Relaxed crystal structures

ScMnPt2 (Fm-3m), relaxed in r2SCAN:
{"group": "Fm-3m", "cell": {"a": 6.402}, "sites": [["Sc", "4a", 0, 0, 0], ["Mn", "4b", 0.5, 0.5, 0.5], ["Pt", "8c", 0.25, 0.25, 0.25]]}

Sc2Mn3Ir (C2/m), relaxed in r2SCAN:
{"group": "C2/m", "cell": {"a": 8.629, "b": 5.236, "c": 5.212, "beta": 123.93}, "sites": [["Sc", "4i", 0.374, 0, 0.6214], ["Mn", "2a", 0, 0, 0], ["Mn", "4e", 0.25, 0.25, 0], ["Ir", "2c", 0, 0, 0.5]]}

ScMnOs (Imma), relaxed in r2SCAN:
{"group": "Imma", "cell": {"a": 5.053, "b": 5.149, "c": 7.504}, "sites": [["Sc", "4e", 0, 0.25, 0.6266], ["Mn", "4c", 0.25, 0.25, 0.25], ["Os", "4a", 0, 0, 0]]}

ScMnOs (Cmcm), relaxed in r2SCAN:
{"group": "Cmcm", "cell": {"a": 5.18, "b": 8.98, "c": 8.353}, "sites": [["Sc", "8f", 0, 0.3345, 0.0644], ["Mn", "4a", 0, 0, 0], ["Mn", "4c", 0, 0.8382, 0.25], ["Os", "8g", 0.2599, 0.0903, 0.25]]}

Sc3Mn4Ge4 (Immm), relaxed in r2SCAN:
{"group": "Immm", "cell": {"a": 4.018, "b": 7.03, "c": 13.326}, "sites": [["Sc", "2a", 0, 0, 0], ["Sc", "4j", 0.5, 0, 0.3779], ["Mn", "8l", 0, 0.3059, 0.3244], ["Ge", "4h", 0, 0.1891, 0.5], ["Ge", "4i", 0, 0, 0.2209]]}
